Relaxed structures: P63/mmc YSF(10-10) on Pm-3m BaSnO3(110)

1 cell of YSF(10-10) on 3 of BaSnO3(110), with [1-210] along [001]; the film is strained by +4.7% and +2.4% in the plane and −2.0% along its normal. The learned potential PET-MAD placed the film on the substrate, for up to three pairs of terminations. DFT then relaxed up to 6 Å on each side of the interface, with the rest of the substrate held and the rest of the film rigid, and the same atoms of each slab alone.

The interface (21 Ba, 24 F, 63 O, 24 S, 21 Sn and 24 Y atoms), relaxed in r2SCAN+rVV10:
177
Lattice="4.1233 0 0 0 17.4936 0 0 0 56" pbc="T T F"
O 2.063 4.47 7.458
O 2.063 10.302 7.458
O 2.063 16.133 7.458
Ba 0.001 5.684 8.467
Ba 0.001 11.515 8.467
Ba 0.001 17.346 8.467
O 0.001 2.621 8.61
O 0.001 8.452 8.61
O 0.001 14.284 8.61
Sn 2.063 2.974 8.707
Sn 2.063 8.805 8.707
Sn 2.063 14.636 8.707
O 2.062 1.304 9.906
O 2.062 7.136 9.906
O 2.062 12.967 9.906
O 2.058 4.23 10.278
O 2.058 10.061 10.278
O 2.058 15.892 10.278
O 4.123 0.017 11.537
Sn 2.061 5.826 11.541
O 4.123 5.848 11.537
Sn 2.061 11.657 11.541
O 4.123 11.679 11.537
Sn 2.061 17.488 11.541
Ba 4.121 2.889 11.588
Ba 4.121 8.72 11.588
Ba 4.121 14.551 11.588
O 2.062 1.458 13.01
O 2.062 4.373 13.01
O 2.062 7.289 13.01
O 2.062 10.205 13.01
O 2.062 13.12 13.01
O 2.062 16.036 13.01
Ba 0 0 14.468
O 0 2.916 14.468
Sn 2.062 2.916 14.468
Ba 0 5.831 14.468
O 0 8.747 14.468
Sn 2.062 8.747 14.468
Ba 0 11.662 14.468
O 0 14.578 14.468
Sn 2.062 14.578 14.468
O 2.062 1.458 15.926
O 2.062 4.373 15.926
O 2.062 7.289 15.926
O 2.062 10.205 15.926
O 2.062 13.12 15.926
O 2.062 16.036 15.926
O 0 0 17.384
Sn 2.062 0 17.384
Ba 0 2.916 17.384
O 0 5.831 17.384
Sn 2.062 5.831 17.384
Ba 0 8.747 17.384
O 0 11.662 17.384
Sn 2.062 11.662 17.384
Ba 0 14.578 17.384
O 2.062 1.458 18.842
O 2.062 4.373 18.842
O 2.062 7.289 18.842
O 2.062 10.205 18.842
O 2.062 13.12 18.842
O 2.062 16.036 18.842
Ba 0 0 20.299
O 0 2.916 20.299
Sn 2.062 2.916 20.299
Ba 0 5.831 20.299
O 0 8.747 20.299
Sn 2.062 8.747 20.299
Ba 0 11.662 20.299
O 0 14.578 20.299
Sn 2.062 14.578 20.299
O 2.062 1.458 21.757
O 2.062 4.373 21.757
O 2.062 7.289 21.757
O 2.062 10.205 21.757
O 2.062 13.12 21.757
O 2.062 16.036 21.757
Ba 4.119 3.056 23.103
O 0 5.853 23.093
Ba 0.003 8.737 23.228
O 0.001 11.712 23.246
Ba 0 14.537 23.186
Sn 2.062 17.483 23.162
O 4.123 17.474 23.186
Sn 2.062 5.914 23.273
Sn 2.063 11.649 23.253
O 2.055 4.42 24.62
O 2.071 7.491 24.553
O 2.06 16.033 24.65
O 2.06 1.342 24.7
O 2.067 13.153 24.721
O 2.061 10.289 24.768
O 4.11 2.847 25.88
Sn 2.047 2.939 25.866
Ba 0.01 0.055 25.99
Sn 2.06 14.627 26.121
Sn 2.064 8.707 26.152
Ba 0.013 11.653 26.32
O 4.123 14.663 26.32
O 0.015 8.893 26.391
O 2.158 10.1 27.692
O 2.046 3.169 27.804
Ba 4.103 4.885 27.84
O 2.051 13.504 27.784
S 2.081 16.51 27.998
S 2.019 7.091 28.092
F 0.114 1.217 28.453
Y 4.09 14.562 28.73
Y 3.973 8.966 28.766
F 4.101 12.315 29.255
Y 2.223 1.599 29.361
F 3.845 3.325 29.749
S 1.909 9.454 30.638
Y 1.943 12.089 30.676
S 1.98 14.726 30.721
F 1.819 3.011 30.982
S 3.975 6.417 31.45
S 3.91 0.606 31.598
F 3.995 12.019 31.67
Y 3.94 3.763 31.884
Y 1.907 7.748 32.783
Y 1.887 16.545 32.783
F 1.924 12.183 32.87
F 1.899 4.135 32.998
F 3.963 3.404 34.007
S 3.963 9.297 33.996
Y 3.964 12.155 34.017
S 3.965 15.015 33.996
S 1.9 0.55 35.179
Y 1.902 3.408 35.155
S 1.904 6.268 35.177
F 1.902 12.159 35.166
F 3.963 3.414 36.304
Y 3.963 7.782 36.295
F 3.964 12.153 36.286
Y 3.965 16.528 36.295
F 1.902 3.404 37.425
S 1.901 9.297 37.413
Y 1.902 12.155 37.435
S 1.903 15.015 37.414
S 3.962 0.55 38.596
Y 3.963 3.408 38.573
S 3.966 6.268 38.594
F 3.964 12.159 38.583
F 1.902 3.414 39.722
Y 1.901 7.782 39.713
F 1.902 12.153 39.703
Y 1.903 16.528 39.712
F 3.963 3.404 40.842
S 3.963 9.297 40.831
S 3.965 15.015 40.831
Y 3.964 12.155 40.852
S 1.9 0.55 42.014
Y 1.902 3.408 41.99
S 1.904 6.268 42.012
F 1.902 12.159 42.001
Y 3.966 7.72 43.14
Y 3.965 16.584 43.149
F 3.963 3.789 43.195
F 3.965 11.951 43.164
S 1.904 9.293 44.108
S 1.904 15.002 44.139
F 1.902 2.96 44.171
Y 1.904 12.156 44.265
Y 3.968 3.411 45.381
F 3.964 12.58 45.45
S 3.963 0.51 45.562
S 3.97 6.336 45.564
F 1.902 11.584 46.365
F 1.905 3.549 46.478
Y 1.905 8.142 46.488
Y 1.907 16.219 46.502
Y 3.966 12.12 47.635
S 3.97 14.967 47.627
S 3.968 9.34 47.682
F 1.905 12.294 48.65

The strained slab of P63/mmc YSF(10-10) alone (24 F, 24 S and 24 Y atoms), relaxed in r2SCAN+rVV10:
72
Lattice="4.1233 0 0 0 17.4936 0 0 0 34.56" pbc="T T F"
F 3.967 3.519 6.648
S 1.906 6.465 7.618
S 1.906 0.867 7.687
Y 1.906 3.682 7.665
Y 3.967 7.666 8.793
F 3.964 12.527 8.827
Y 3.967 17.081 8.786
F 3.972 4.218 8.925
S 1.904 9.48 9.712
S 1.905 15.319 9.745
F 1.911 3.265 9.852
Y 1.909 12.372 9.912
Y 3.963 3.665 11.028
S 3.966 0.831 11.135
F 3.962 11.962 11.127
S 3.964 6.528 11.18
F 1.903 3.867 12.13
Y 1.903 8.106 12.143
F 1.901 12.79 12.088
Y 1.904 16.739 12.134
F 3.963 3.685 13.283
S 3.963 9.577 13.272
Y 3.964 12.436 13.293
S 3.965 15.296 13.272
Y 1.902 3.689 14.431
F 1.902 12.44 14.442
S 1.9 0.831 14.455
S 1.904 6.548 14.453
F 3.963 3.695 15.58
Y 3.963 8.062 15.571
F 3.963 12.434 15.562
Y 3.965 16.809 15.571
F 1.902 3.685 16.701
S 1.901 9.577 16.689
Y 1.902 12.436 16.711
S 1.903 15.296 16.689
Y 3.963 3.689 17.849
S 3.962 0.831 17.872
S 3.966 6.548 17.87
F 3.963 12.44 17.859
F 1.902 3.695 18.998
Y 1.901 8.062 18.989
F 1.902 12.434 18.979
Y 1.903 16.809 18.988
F 3.963 3.685 20.118
S 3.963 9.577 20.107
Y 3.964 12.436 20.128
S 3.965 15.296 20.107
S 1.9 0.831 21.29
Y 1.902 3.689 21.266
S 1.904 6.548 21.288
F 1.902 12.44 21.277
Y 3.966 8.001 22.416
F 3.965 12.232 22.44
Y 3.965 16.865 22.425
F 3.963 4.07 22.471
F 1.902 3.241 23.447
S 1.904 9.574 23.384
S 1.904 15.283 23.415
Y 1.904 12.437 23.541
Y 3.968 3.692 24.657
F 3.963 12.861 24.726
S 3.963 0.791 24.838
S 3.97 6.617 24.84
F 1.902 11.865 25.641
F 1.905 3.83 25.755
Y 1.905 8.423 25.764
Y 1.907 16.5 25.778
Y 3.966 12.401 26.911
S 3.97 15.248 26.903
S 3.967 9.62 26.959
F 1.905 12.575 27.926
